Relaxed structures: Fm-3m Au(111) on F-43m CdSe(110)

11 cells of Au(111) on 3 of CdSe(110), with [2-31] along [1-1-2]; the film is strained by +2.4% and −4.0% in the plane and +1.1% along its normal. The learned potential PET-MAD placed the film on the substrate, for up to three pairs of terminations. DFT then relaxed up to 6 Å on each side of the interface, with the rest of the substrate held and the rest of the film rigid, and the same atoms of each slab alone.

The interface (Au55Cd33Se33), relaxed in r2SCAN+rVV10:
121
Lattice="4.3211 6.1109 0 -8.6421 6.1109 0 0 0 48" pbc="T T F"
Se -2.155 1.693 7.088
Se -6.476 7.804 7.088
Se -2.155 7.804 7.088
Cd 0.005 0.479 7.821
Cd -4.316 6.59 7.821
Cd 0.005 6.59 7.821
Cd -2.156 3.071 9.313
Cd 2.165 3.071 9.313
Cd -2.156 9.182 9.313
Se -4.318 4.598 9.483
Se 0.003 4.598 9.483
Se -4.318 10.708 9.483
Cd 0.005 0.041 11.639
Se -2.156 1.574 11.55
Cd -4.316 6.152 11.639
Cd 0.005 6.152 11.639
Se -6.477 7.685 11.55
Se -2.156 7.685 11.55
Cd -2.16 3.055 13.745
Cd 2.16 3.055 13.745
Se -4.321 4.583 13.745
Se 0 4.583 13.745
Cd -2.16 9.166 13.745
Se -4.321 10.694 13.745
Cd 0 0 15.905
Se -2.161 1.528 15.905
Cd -4.321 6.111 15.905
Cd 0 6.111 15.905
Se -6.482 7.639 15.905
Se -2.161 7.639 15.905
Cd -2.16 3.055 18.066
Cd 2.16 3.055 18.066
Se -4.321 4.583 18.066
Se 0 4.583 18.066
Cd -2.16 9.166 18.066
Se -4.321 10.694 18.066
Cd 0 0 20.227
Se -2.16 1.528 20.227
Cd -4.321 6.111 20.227
Cd 0 6.111 20.227
Se -6.482 7.639 20.227
Se -2.161 7.639 20.227
Cd -2.16 3.055 22.387
Cd 2.16 3.055 22.387
Se -4.321 4.583 22.387
Se 0 4.583 22.387
Cd -2.16 9.166 22.387
Se -4.321 10.694 22.387
Cd -0.025 0.021 24.533
Cd -4.331 6.126 24.536
Cd 0.022 6.129 24.532
Se -6.499 7.629 24.531
Se -2.158 7.619 24.51
Se -2.159 1.564 24.565
Cd -2.17 9.209 26.61
Se -4.381 10.632 26.633
Cd 2.074 3.05 26.69
Cd -2.127 3.103 26.73
Se -4.318 4.569 26.672
Se 0.002 4.66 26.727
Se -6.599 7.504 28.717
Se -2.228 7.65 28.715
Se -2.037 1.576 28.867
Cd -4.365 5.959 28.891
Cd 0.006 6.136 28.913
Cd -4.313 11.818 28.951
Au -1.331 3.096 31.095
Au -2.12 8.673 31.133
Au -4.085 4.272 31.163
Au 1.032 4.8 31.189
Au -6.763 5.317 31.212
Au -7.179 8.174 31.18
Au -4.825 9.837 31.153
Au -1.683 5.809 31.262
Au 0.604 7.6 31.322
Au 3.42 6.43 31.431
Au -4.441 7.044 31.433
Au 0.353 3.221 33.565
Au -2.392 4.347 33.648
Au -0.439 8.818 33.618
Au -3.164 9.891 33.623
Au -1.997 1.607 33.68
Au 2.693 4.914 33.704
Au -5.146 5.468 33.695
Au -0.03 6.016 33.674
Au -7.846 6.579 33.676
Au -2.743 7.138 33.688
Au -5.543 8.287 33.663
Au -0.34 1.71 36.035
Au -3.09 2.821 36.035
Au 2.017 3.377 36.035
Au -0.733 4.488 36.035
Au -3.482 5.599 36.035
Au 1.624 6.155 36.035
Au -6.232 6.71 36.035
Au -1.125 7.266 36.035
Au -3.875 8.377 36.035
Au -1.518 10.043 36.035
Au -4.268 11.154 36.035
Au -1.396 3.004 38.433
Au -4.146 4.115 38.433
Au 0.961 4.67 38.433
Au -6.895 5.226 38.433
Au -1.788 5.782 38.433
Au 3.318 6.337 38.433
Au -4.538 6.893 38.433
Au 0.568 7.448 38.433
Au -7.288 8.004 38.433
Au -2.181 8.559 38.433
Au -4.931 9.67 38.433
Au -2.063 1.51 40.893
Au 0.294 3.177 40.893
Au -2.455 4.288 40.893
Au 2.651 4.844 40.893
Au -5.205 5.399 40.893
Au -0.099 5.955 40.893
Au -7.955 6.51 40.893
Au -2.848 7.066 40.893
Au -5.598 8.177 40.893
Au -0.491 8.732 40.893
Au -3.241 9.844 40.893

The strained slab of Fm-3m Au(111) alone (Au55), relaxed in r2SCAN+rVV10:
55
Lattice="4.3211 6.1109 0 -8.6421 6.1109 0 0 0 23.04" pbc="T T F"
Au -1.307 3.119 6.664
Au -4.054 4.23 6.662
Au 1.05 4.785 6.664
Au -6.805 5.34 6.664
Au -1.699 5.897 6.661
Au 3.407 6.453 6.666
Au -4.45 7.008 6.662
Au 0.657 7.563 6.661
Au -7.198 8.119 6.666
Au -2.09 8.674 6.663
Au -4.84 9.786 6.664
Au -1.997 1.594 9.121
Au 0.358 3.26 9.123
Au -2.39 4.372 9.122
Au 2.717 4.927 9.121
Au -5.137 5.483 9.121
Au -0.031 6.039 9.122
Au -7.887 6.593 9.122
Au -2.78 7.15 9.121
Au -5.531 8.261 9.122
Au -0.425 8.816 9.122
Au -3.176 9.926 9.123
Au -0.316 1.747 11.521
Au -3.066 2.858 11.521
Au 2.041 3.414 11.521
Au -0.709 4.525 11.521
Au -3.459 5.636 11.521
Au 1.648 6.191 11.521
Au -6.209 6.747 11.521
Au -1.102 7.302 11.521
Au -3.852 8.414 11.521
Au -1.495 10.08 11.521
Au -4.245 11.191 11.521
Au -1.372 3.041 13.919
Au -4.122 4.152 13.919
Au 0.985 4.707 13.919
Au -6.872 5.263 13.919
Au -1.765 5.818 13.919
Au 3.342 6.374 13.919
Au -4.515 6.929 13.919
Au 0.592 7.485 13.919
Au -7.265 8.04 13.919
Au -2.158 8.596 13.919
Au -4.908 9.707 13.919
Au -2.039 1.547 16.379
Au 0.318 3.214 16.379
Au -2.432 4.325 16.379
Au 2.675 4.88 16.379
Au -5.182 5.436 16.379
Au -0.075 5.992 16.379
Au -7.931 6.547 16.379
Au -2.825 7.103 16.379
Au -5.575 8.214 16.379
Au -0.468 8.769 16.379
Au -3.218 9.88 16.379
